Relaxed point defects in HfLi2N2 (P-3m1)

Each is one defect in a periodic cell, named by the atoms that it adds and removes. Nearby atoms may have rearranged, and its site needn't be the most stable one. Unless it was free, the lattice is the bulk crystal's, which may come from another functional.

One N vacancy (Hf16Li32N31), relaxed in r2SCAN+D4:
79
Lattice="8.0934 -2.8036 5.4014 8.0934 -2.8036 -5.4014 1.6187 8.4109 -5.4014" pbc="T T T"
Li 9.711 3.759 -8.746
Li 9.706 1.908 -7.494
Li 8.106 4.664 -7.469
Li 11.316 4.665 -7.47
N 8.094 0.923 -6.594
N 11.319 0.928 -6.623
N 6.474 3.742 -6.609
N 9.712 3.74 -6.605
N 12.94 3.735 -6.612
N 4.859 6.539 -6.609
Hf 9.792 0.046 -5.48
Hf 4.85 2.824 -5.394
Hf 8.095 2.8 -5.399
Hf 11.342 2.826 -5.392
Hf 14.573 2.806 -5.406
Hf 3.252 5.592 -5.394
Hf 6.477 5.608 -5.41
Hf 9.7 5.605 -5.399
N 11.32 -0.927 -4.204
N 6.471 1.855 -4.208
N 9.713 1.856 -4.204
N 12.957 1.873 -4.198
N 16.2 1.878 -4.211
N 4.85 4.669 -4.191
N 8.093 4.67 -4.193
N 11.338 4.669 -4.188
N 3.224 7.48 -4.208
Li 6.421 -1.9 -3.318
Li 9.766 -1.904 -3.316
Li 12.947 -1.87 -3.329
Li 4.873 0.923 -3.344
Li 11.326 0.932 -3.338
Li 8.091 0.999 -3.316
Li 14.575 0.962 -3.33
Li 3.223 3.73 -3.323
Li 6.468 3.728 -3.332
Li 9.71 3.736 -3.329
Li 12.976 3.731 -3.33
Li 4.844 6.541 -3.332
Li 12.921 -3.757 -2.096
Li 4.855 -0.919 -2.068
Li 11.326 -0.918 -2.07
Li 14.573 -0.897 -2.094
Li 3.268 1.844 -2.093
Li 6.461 1.86 -2.069
Li 9.724 1.857 -2.07
Li 12.947 1.868 -2.077
Li 4.854 4.671 -2.074
Li 8.062 4.657 -2.096
Li 11.366 4.658 -2.094
Li 8.097 -0.932 -2.016
N 14.579 -4.666 -1.196
N 6.477 -1.868 -1.212
N 9.715 -1.87 -1.208
N 12.959 -1.872 -1.224
N 1.609 0.941 -1.192
N 4.858 0.933 -1.204
N 8.094 0.937 -1.208
N 11.335 0.937 -1.204
N 6.467 3.732 -1.211
N 9.714 3.748 -1.224
Hf 14.489 -2.758 -0.083
Hf 9.712 5.516 -0.083
Hf 11.304 -2.801 0.008
Hf 3.235 0.003 0.002
Hf 6.467 -0.009 0.003
Hf 9.708 -0.002 0.011
Hf 4.881 2.802 0.01
Hf 8.082 2.779 0.008
N 12.963 -3.731 1.19
N 4.854 -0.933 1.208
N 8.091 -0.936 1.211
N 11.328 -0.938 1.208
N 6.475 1.878 1.213
N 9.708 1.869 1.208
Li 6.483 -1.864 2.075
Li 9.696 -1.861 2.08
Li 8.092 0.917 2.08
Li 8.093 -0.935 3.355
